Relaxed structures from a DFT study of an adlayer of C2H4 on Si-terminated MnP-type RhSi(011) (axes b < a < c)

They can include metastable forms and reference structures, such as a clean host or a free molecule. Learned potentials proposed many of the starting structures, and made any amorphous part.

A slab (C22H44Rh48Si48), relaxed in rev-vdW-DF2 with the first 48 atoms held:
162
Lattice="13.2151 0 0 -5.5688 11.9845 0 0 0 22.5" pbc="T T F"
Si 12.645 1.027 6
Si 5.431 1.414 6
Si 7.949 4.023 6
Si 0.735 4.41 6
Si 3.253 7.019 6
Si 9.255 7.406 6
Si -1.443 10.016 6
Si 4.559 10.403 6
Rh 10.353 0.718 6.726
Rh 1.421 2.201 6.726
Rh 5.657 3.714 6.726
Rh 9.94 5.197 6.726
Rh 0.961 6.71 6.726
Rh 5.244 8.194 6.726
Rh -3.735 9.707 6.726
Rh 0.548 11.19 6.726
Rh 3.475 0.243 6.992
Rh 7.711 1.756 6.992
Rh -1.221 3.239 6.992
Rh 3.015 4.752 6.992
Rh 7.298 6.235 6.992
Rh -1.681 7.748 6.992
Rh 2.602 9.231 6.992
Rh 6.838 10.744 6.992
Si 3.701 2.543 7.718
Si 9.702 2.93 7.718
Si -0.995 5.539 7.718
Si 5.006 5.926 7.718
Si 7.524 8.535 7.718
Si 0.31 8.922 7.718
Si 2.828 11.531 7.718
Si -4.386 11.918 7.718
Si 0.161 2.173 8.795
Si 6.162 2.559 8.795
Si 8.68 5.169 8.795
Si 1.466 5.556 8.795
Si 3.984 8.165 8.795
Si -3.23 8.552 8.795
Si -0.712 11.161 8.795
Si 5.289 11.548 8.795
Rh 6.848 0.35 9.521
Rh 11.084 1.863 9.521
Rh 2.152 3.346 9.521
Rh 6.388 4.859 9.521
Rh -2.544 6.343 9.521
Rh 1.692 7.856 9.521
Rh 5.975 9.339 9.521
Rh -3.004 10.852 9.521
Rh 3.732 5.9 9.75
Rh 4.218 1.386 9.767
Rh 8.45 2.965 9.757
Rh -0.44 4.437 9.757
Rh 8.055 7.364 9.767
Rh 3.375 10.409 9.79
Rh 7.574 11.922 9.782
Rh -0.949 8.926 9.861
Si 9.11 0.742 10.433
Si 8.233 9.705 10.437
Si 1.97 1.058 10.503
Si 4.418 3.723 10.511
Si 10.476 4.09 10.451
Si -0.316 6.736 10.52
Si 5.788 7.023 10.461
Si 1.1 10.054 10.492
Si 5.57 0.31 11.625
Si 11.607 0.744 11.632
Si 0.92 3.33 11.614
Si 2.229 6.746 11.597
Si 4.771 9.322 11.627
Si 6.833 3.722 11.665
Si 9.484 6.346 11.674
Si -2.432 9.742 11.677
Rh 7.648 1.503 12.117
Rh 11.775 3.072 12.125
Rh 8.809 8.521 12.345
Rh 2.512 9.064 12.28
Rh 6.741 10.481 12.295
Rh 3.24 0.012 12.392
Rh 0.564 1.063 12.423
Rh 4.94 2.371 12.424
Rh 9.118 4.093 12.446
Rh 2.917 4.529 12.355
Rh 7.063 5.971 12.441
Rh 4.514 7.067 12.352
Rh 4.139 11.557 12.43
Rh 0.296 5.493 12.452
Rh -0.153 10.073 12.505
Rh -1.738 7.551 12.657
Si 9.819 1.957 13.133
Si 6.558 8.186 13.131
Si -1.916 5.132 13.223
Si -4.335 10.868 13.216
Si 1.92 11.27 13.158
Si 2.645 2.245 13.279
Si 0.6 7.875 13.3
Si 5.034 4.902 13.606
C 5.831 2.243 14.359
H 6.931 2.249 14.364
C 2.317 5.11 14.419
H 3.532 7.739 14.364
C 2.82 8.566 14.369
C 0.395 1.747 14.473
H -0.302 2.592 14.46
C 0.857 5.107 14.506
C -2.989 7.773 14.488
H -3.563 8.694 14.516
H 5.302 10.203 14.544
C 6.38 10.155 14.457
H -1.917 10.426 14.518
H -0.448 11.744 14.502
H 11.19 0.141 14.633
C 10.114 0.223 14.594
C 9.389 4.528 14.587
H 2.748 6.095 14.573
C 0.215 10.904 14.609
C -2.533 11.313 14.554
H 8.843 5.446 14.729
C 6.776 5.914 14.686
H 9.652 6.878 14.694
H 5.468 1.321 14.813
H 0.41 4.15 14.762
C -1.63 7.84 14.844
C 5.256 3.474 14.938
C 6.783 8.792 14.908
H 3.316 9.402 14.875
H -0.101 0.913 14.988
C 9.725 1.588 14.993
C 1.768 2.127 14.998
H 8.831 3.698 15.032
C 10.818 4.719 15.007
H 7.125 4.942 15.03
H 7.468 6.679 15.047
H 5.02 7.17 15.009
C 1.503 8.097 14.974
C -3.898 10.924 15.046
H 6.859 10.986 14.982
C 1.568 11.354 15.014
H 3.528 0.142 15.091
H 2.824 4.393 15.067
H 0.421 5.896 15.125
C 5.315 6.127 15.058
H 4.012 11.372 15.055
H 7.842 8.709 15.173
H -1.231 8.799 15.159
H -0.216 10.098 15.199
H 4.234 3.286 15.303
H 11.342 3.79 15.269
H -1.157 6.984 15.325
H 8.695 1.7 15.353
H 7.164 0.369 15.46
H 2.222 1.333 15.6
H 1.76 3.023 15.629
H 1.021 8.88 15.566
H 2.137 10.644 15.621
H -4.434 11.712 15.579
H 10.438 2.09 15.656
H 1.625 7.243 15.655
H 6.179 8.414 15.744
H -3.899 10.027 15.677
H 5.833 3.847 15.806
H -2.265 5.445 15.822
H 5.013 5.713 16.035

A slab (C22H44Rh48Si48), relaxed in rev-vdW-DF2 with the first 48 atoms held:
162
Lattice="13.2151 0 0 -5.5688 11.9845 0 0 0 22.5" pbc="T T F"
Si 12.645 1.027 6
Si 5.431 1.414 6
Si 7.949 4.023 6
Si 0.735 4.41 6
Si 3.253 7.019 6
Si 9.255 7.406 6
Si -1.443 10.016 6
Si 4.559 10.403 6
Rh 10.353 0.718 6.726
Rh 1.421 2.201 6.726
Rh 5.657 3.714 6.726
Rh 9.94 5.197 6.726
Rh 0.961 6.71 6.726
Rh 5.244 8.194 6.726
Rh -3.735 9.707 6.726
Rh 0.548 11.19 6.726
Rh 3.475 0.243 6.992
Rh 7.711 1.756 6.992
Rh -1.221 3.239 6.992
Rh 3.015 4.752 6.992
Rh 7.298 6.235 6.992
Rh -1.681 7.748 6.992
Rh 2.602 9.231 6.992
Rh 6.838 10.744 6.992
Si 3.701 2.543 7.718
Si 9.702 2.93 7.718
Si -0.995 5.539 7.718
Si 5.006 5.926 7.718
Si 7.524 8.535 7.718
Si 0.31 8.922 7.718
Si 2.828 11.531 7.718
Si -4.386 11.918 7.718
Si 0.161 2.173 8.795
Si 6.162 2.559 8.795
Si 8.68 5.169 8.795
Si 1.466 5.556 8.795
Si 3.984 8.165 8.795
Si -3.23 8.552 8.795
Si -0.712 11.161 8.795
Si 5.289 11.548 8.795
Rh 6.848 0.35 9.521
Rh 11.084 1.863 9.521
Rh 2.152 3.346 9.521
Rh 6.388 4.859 9.521
Rh -2.544 6.343 9.521
Rh 1.692 7.856 9.521
Rh 5.975 9.339 9.521
Rh -3.004 10.852 9.521
Rh 8.449 2.951 9.726
Rh 8.056 7.372 9.726
Rh 4.234 1.398 9.849
Rh -0.466 4.403 9.781
Rh 3.725 5.878 9.75
Rh -0.93 8.948 9.761
Rh 3.368 10.402 9.777
Rh 7.566 11.927 9.787
Si 9.113 0.746 10.418
Si 5.77 7.047 10.398
Si 8.211 9.716 10.437
Si 1.964 1.051 10.522
Si 10.473 4.065 10.532
Si -0.297 6.725 10.465
Si 1.085 10.074 10.47
Si 4.416 3.685 10.562
Si 0.848 3.287 11.617
Si 6.873 3.703 11.631
Si 9.492 6.331 11.646
Si 2.167 6.67 11.573
Si 4.758 9.336 11.612
Si -2.464 9.779 11.601
Si 5.577 0.374 11.691
Si 11.576 0.771 11.68
Rh 7.634 1.503 12.098
Rh 7.139 6.032 12.209
Rh -1.782 7.619 12.157
Rh 2.478 9.004 12.205
Rh 11.701 3.095 12.32
Rh 4.469 7.061 12.301
Rh 8.799 8.538 12.308
Rh 6.7 10.458 12.337
Rh 3.257 0.013 12.401
Rh 2.903 4.492 12.378
Rh 0.288 5.455 12.427
Rh 4.092 11.521 12.411
Rh 0.551 1.012 12.453
Rh 9.137 4.135 12.454
Rh -0.176 10.05 12.485
Rh 4.944 2.557 12.723
Si 6.546 8.139 13.107
Si 9.722 1.965 13.223
Si 5.151 4.955 13.222
Si 0.523 7.792 13.203
Si -4.349 10.811 13.22
Si 1.892 11.214 13.175
Si 2.598 2.195 13.304
Si 10.89 4.644 14.107
C -2.559 7.587 14.146
H 3.555 7.447 14.206
H 9.542 7.558 14.207
C 2.853 8.31 14.226
C 1.091 4.914 14.402
C 7.245 5.658 14.363
H -1.97 10.19 14.424
C 9.971 0.013 14.534
H 6.136 0.895 14.516
C 0.414 1.554 14.541
H 0.628 3.941 14.538
H 7.742 4.688 14.491
C 2.544 4.904 14.476
C 6.327 10.002 14.494
C -2.596 11.059 14.542
H 11.052 0.023 14.644
H -0.291 2.389 14.551
H -2.249 8.512 14.644
H 5.252 10.066 14.568
C 0.166 10.529 14.631
C 5.293 1.534 14.706
H -0.529 11.337 14.722
H 3.003 5.848 14.77
H 7.891 6.413 14.828
H 3.395 9.102 14.757
C 5.534 2.872 14.895
H 6.56 3.237 14.905
C 5.814 5.595 14.888
C -2.001 6.395 14.865
C 1.53 7.878 14.862
C 6.694 8.61 14.92
C 9.461 1.332 14.988
C 1.789 1.965 15.044
H 0.583 5.67 15
H -0.916 6.525 14.984
H 5.389 6.595 15.006
C -3.941 10.643 15.039
H 6.815 10.82 15.031
C 1.523 10.987 15.036
H 3.946 11.121 15.008
H -0.048 0.706 15.063
H 4.396 1.118 15.146
H 2.99 4.09 15.052
H -0.233 9.616 15.083
H -2.12 11.843 15.118
H 8.379 1.371 15.176
H 7.735 8.49 15.241
H 4.799 3.445 15.454
H 1.627 6.97 15.463
H -3.952 9.64 15.478
H 2.17 10.226 15.476
H 2.286 1.151 15.583
H 1.159 8.633 15.557
H 1.762 2.819 15.735
H 6.023 8.208 15.69
H -4.433 11.362 15.699
H 1.524 11.863 15.696
H 9.063 3.374 15.796
H 10.01 1.699 15.856
H 11.512 2.742 15.926
C 11.221 3.79 15.903
C 9.823 4.144 15.851
H 5.708 5.076 15.851
H -2.401 6.365 15.897
H 9.473 5.092 16.256
H -1.292 4.455 16.418

A slab (C24H48Rh48Si48), relaxed in rev-vdW-DF2 with the first 48 atoms held:
168
Lattice="13.2151 0 0 -5.5688 11.9845 0 0 0 22.5" pbc="T T F"
Si 12.645 1.027 6
Si 5.431 1.414 6
Si 7.949 4.023 6
Si 0.735 4.41 6
Si 3.253 7.019 6
Si 9.255 7.406 6
Si -1.443 10.016 6
Si 4.559 10.403 6
Rh 10.353 0.718 6.726
Rh 1.421 2.201 6.726
Rh 5.657 3.714 6.726
Rh 9.94 5.197 6.726
Rh 0.961 6.71 6.726
Rh 5.244 8.194 6.726
Rh -3.735 9.707 6.726
Rh 0.548 11.19 6.726
Rh 3.475 0.243 6.992
Rh 7.711 1.756 6.992
Rh -1.221 3.239 6.992
Rh 3.015 4.752 6.992
Rh 7.298 6.235 6.992
Rh -1.681 7.748 6.992
Rh 2.602 9.231 6.992
Rh 6.838 10.744 6.992
Si 3.701 2.543 7.718
Si 9.702 2.93 7.718
Si -0.995 5.539 7.718
Si 5.006 5.926 7.718
Si 7.524 8.535 7.718
Si 0.31 8.922 7.718
Si 2.828 11.531 7.718
Si -4.386 11.918 7.718
Si 0.161 2.173 8.795
Si 6.162 2.559 8.795
Si 8.68 5.169 8.795
Si 1.466 5.556 8.795
Si 3.984 8.165 8.795
Si -3.23 8.552 8.795
Si -0.712 11.161 8.795
Si 5.289 11.548 8.795
Rh 6.848 0.35 9.521
Rh 11.084 1.863 9.521
Rh 2.152 3.346 9.521
Rh 6.388 4.859 9.521
Rh -2.544 6.343 9.521
Rh 1.692 7.856 9.521
Rh 5.975 9.339 9.521
Rh -3.004 10.852 9.521
Rh 4.223 1.389 9.775
Rh 8.447 2.94 9.765
Rh -0.472 4.386 9.775
Rh 3.751 5.936 9.766
Rh 8.046 7.382 9.775
Rh -0.946 8.932 9.765
Rh 3.351 10.379 9.775
Rh 7.574 11.928 9.765
Si 9.111 0.715 10.468
Si 1.953 1.061 10.476
Si 4.415 3.711 10.468
Si 10.472 4.057 10.475
Si -0.281 6.707 10.468
Si 5.776 7.053 10.476
Si 8.238 9.703 10.468
Si 1.08 10.049 10.475
Si 5.562 0.335 11.62
Si 11.518 0.707 11.623
Si 0.868 3.332 11.62
Si 6.821 3.703 11.623
Si 9.385 6.327 11.62
Si 2.127 6.699 11.623
Si 4.69 9.324 11.62
Si -2.571 9.695 11.623
Rh 7.614 1.511 12.189
Rh 2.92 4.508 12.191
Rh -1.777 7.504 12.189
Rh 6.743 10.501 12.189
Rh 3.265 0.001 12.384
Rh 0.554 1.016 12.434
Rh 11.786 2.998 12.382
Rh 9.073 4.011 12.433
Rh 7.089 5.993 12.384
Rh 4.378 7.008 12.435
Rh 2.394 8.99 12.382
Rh -0.32 10.003 12.432
Rh 4.836 2.455 12.471
Rh 0.142 5.453 12.471
Rh 8.659 8.448 12.471
Rh 3.964 11.446 12.472
Si 2.566 2.242 13.174
Si -2.13 5.237 13.171
Si 6.39 8.235 13.174
Si 1.693 11.229 13.171
Si 9.837 1.798 13.255
Si 5.142 4.793 13.256
Si 0.446 7.791 13.255
Si -4.251 10.785 13.256
C 7.396 1.526 14.296
H 6.718 2.355 14.286
C 2.705 4.527 14.299
H 2.027 5.356 14.288
C -1.993 7.52 14.297
H -2.674 8.347 14.286
C 6.527 10.522 14.296
H 5.846 11.349 14.282
H 5.708 0.356 14.537
C -0.13 1.527 14.463
C -0.934 2.756 14.469
H 1.015 3.361 14.538
C 8.395 4.515 14.466
C 7.588 5.742 14.47
H 9.535 6.352 14.54
C 3.698 7.518 14.466
C 2.892 8.746 14.469
H 4.839 9.356 14.54
C -1.003 10.509 14.463
C -1.808 11.738 14.47
H 12.507 0.628 14.621
H 7.82 3.614 14.627
H 3.123 6.617 14.627
H -1.58 9.61 14.621
C 6.765 0.238 14.704
C 4.808 2.716 14.724
C 2.071 3.239 14.706
C 0.116 5.718 14.724
C -2.624 6.232 14.705
C 8.631 8.708 14.724
C 5.895 9.235 14.706
C 3.937 11.711 14.727
H 4.263 0.651 14.794
H -0.431 3.654 14.791
H 8.091 6.642 14.791
H 3.394 9.645 14.789
H 8.242 1.821 14.892
H 3.549 4.822 14.896
H -1.149 7.818 14.893
H 7.371 10.821 14.893
H 11.339 2.725 15.014
C 5.371 4.069 15.048
H 6.648 5.71 15.018
C 0.675 7.072 15.049
H 1.951 8.715 15.015
C -4.024 10.061 15.049
H -2.749 11.705 15.016
C 10.064 1.081 15.051
H 0.757 1.513 15.102
H 5.428 1.923 15.124
H 3.83 2.554 15.142
H 9.284 4.504 15.101
H 0.736 4.926 15.127
H -0.863 5.555 15.14
H 4.587 7.508 15.103
H 9.252 7.915 15.125
H 7.653 8.544 15.143
H -0.115 10.495 15.102
H 4.558 10.92 15.131
H 2.958 11.546 15.143
H 11.104 0.97 15.347
H 6.411 3.955 15.34
H 1.715 6.96 15.343
H -2.984 9.948 15.344
H 1.338 11.898 15.75
H 2.212 2.915 15.752
H -2.48 5.908 15.751
H 6.039 8.912 15.752
H 9.583 1.614 15.891
H 4.893 4.599 15.891
H 0.195 7.604 15.89
H -4.504 10.592 15.891

A slab (C24H48Rh48Si48), relaxed in rev-vdW-DF2 with the first 48 atoms held:
168
Lattice="13.2151 0 0 -5.5688 11.9845 0 0 0 22.5" pbc="T T F"
Si 12.645 1.027 6
Si 5.431 1.414 6
Si 7.949 4.023 6
Si 0.735 4.41 6
Si 3.253 7.019 6
Si 9.255 7.406 6
Si -1.443 10.016 6
Si 4.559 10.403 6
Rh 10.353 0.718 6.726
Rh 1.421 2.201 6.726
Rh 5.657 3.714 6.726
Rh 9.94 5.197 6.726
Rh 0.961 6.71 6.726
Rh 5.244 8.194 6.726
Rh -3.735 9.707 6.726
Rh 0.548 11.19 6.726
Rh 3.475 0.243 6.992
Rh 7.711 1.756 6.992
Rh -1.221 3.239 6.992
Rh 3.015 4.752 6.992
Rh 7.298 6.235 6.992
Rh -1.681 7.748 6.992
Rh 2.602 9.231 6.992
Rh 6.838 10.744 6.992
Si 3.701 2.543 7.718
Si 9.702 2.93 7.718
Si -0.995 5.539 7.718
Si 5.006 5.926 7.718
Si 7.524 8.535 7.718
Si 0.31 8.922 7.718
Si 2.828 11.531 7.718
Si -4.386 11.918 7.718
Si 0.161 2.173 8.795
Si 6.162 2.559 8.795
Si 8.68 5.169 8.795
Si 1.466 5.556 8.795
Si 3.984 8.165 8.795
Si -3.23 8.552 8.795
Si -0.712 11.161 8.795
Si 5.289 11.548 8.795
Rh 6.848 0.35 9.521
Rh 11.084 1.863 9.521
Rh 2.152 3.346 9.521
Rh 6.388 4.859 9.521
Rh -2.544 6.343 9.521
Rh 1.692 7.856 9.521
Rh 5.975 9.339 9.521
Rh -3.004 10.852 9.521
Rh 8.461 2.94 9.711
Rh 3.765 5.937 9.712
Rh -0.931 8.933 9.712
Rh 7.588 11.929 9.712
Rh 4.199 1.383 9.854
Rh -0.497 4.38 9.854
Rh 8.023 7.376 9.854
Rh 3.326 10.372 9.854
Si 9.155 0.721 10.426
Si 4.458 3.717 10.426
Si -0.237 6.713 10.426
Si 8.282 9.709 10.426
Si 1.933 1.035 10.631
Si 10.453 4.031 10.63
Si 5.757 7.027 10.631
Si 1.061 10.024 10.631
Si 5.563 0.364 11.572
Si 11.771 0.871 11.592
Si 0.867 3.359 11.572
Si 7.075 3.866 11.592
Si 9.386 6.355 11.572
Si 2.38 6.863 11.592
Si 4.691 9.352 11.572
Si -2.317 9.859 11.592
Rh 7.632 1.633 11.998
Rh 2.936 4.63 11.999
Rh -1.76 7.626 11.999
Rh 6.759 10.622 11.999
Rh 4.962 2.594 12.555
Rh 11.835 2.935 12.592
Rh 0.266 5.591 12.556
Rh 7.138 5.93 12.592
Rh 8.785 8.586 12.556
Rh 2.443 8.926 12.592
Rh 4.089 11.582 12.556
Rh -2.252 11.923 12.592
Rh 0.88 1.264 12.691
Rh 9.398 4.259 12.689
Rh 4.704 7.257 12.691
Rh 0.009 10.254 12.692
Si 9.652 1.929 13.35
Si 4.956 4.926 13.35
Si 0.261 7.922 13.35
Si -4.436 10.918 13.35
H 7.262 1.233 13.679
H 2.567 4.228 13.678
H -2.13 7.223 13.679
H 6.389 10.221 13.68
C 6.148 1.455 13.834
C 1.453 4.451 13.834
C -3.244 7.446 13.834
C 5.275 10.443 13.835
Si 3.152 2.116 14.118
Si -1.543 5.113 14.118
Si 6.974 8.11 14.118
Si 2.277 11.106 14.117
H 5.685 0.546 14.193
H 0.989 3.541 14.192
H 9.508 6.536 14.192
H 4.812 9.533 14.193
H 11.54 0.339 14.392
H 6.847 3.335 14.39
H 2.152 6.331 14.389
H -2.547 9.326 14.392
C 5.98 2.698 14.458
C 1.285 5.693 14.458
C -3.413 8.688 14.459
C 5.105 11.685 14.459
H 0.087 2.051 14.725
C -0.95 2.456 14.659
H 8.605 5.05 14.725
C 7.567 5.453 14.66
H 3.909 8.045 14.727
C 2.872 8.449 14.66
H -0.786 11.039 14.726
C -1.823 11.444 14.659
H 11.626 1.703 15.103
H 6.93 4.699 15.104
H 2.233 7.695 15.104
H -2.463 10.691 15.103
C 8.961 1.827 15.201
C 4.264 4.822 15.201
C -0.432 7.819 15.201
C 8.088 10.815 15.201
C 3.568 0.754 15.397
H 5.407 2.774 15.374
H 8.422 2.771 15.371
C -1.128 3.751 15.397
H 0.713 5.769 15.374
H 3.725 5.766 15.371
C 7.388 6.747 15.397
H -3.986 8.762 15.375
H -0.971 8.763 15.371
C 2.692 9.743 15.397
H 4.532 11.76 15.374
H 7.549 11.76 15.371
C 8.07 0.599 15.523
C 3.375 3.594 15.524
C -1.32 6.59 15.524
C 7.198 9.588 15.524
H 7.093 0.913 15.914
H 9.813 1.863 15.899
H 2.397 3.908 15.914
H 5.117 4.859 15.899
H -2.298 6.904 15.915
H 0.421 7.856 15.899
H 6.221 9.902 15.915
H -4.275 10.852 15.899
H 4.442 1.033 16.01
H -0.254 4.029 16.011
H 8.261 7.026 16.012
H 3.566 10.023 16.011
H 2.704 0.706 16.088
H 11.223 3.702 16.088
H 6.522 6.699 16.087
H 1.827 9.695 16.087
H 8.523 0.025 16.346
H 3.828 3.02 16.347
H -0.867 6.016 16.347
H 7.651 9.013 16.346
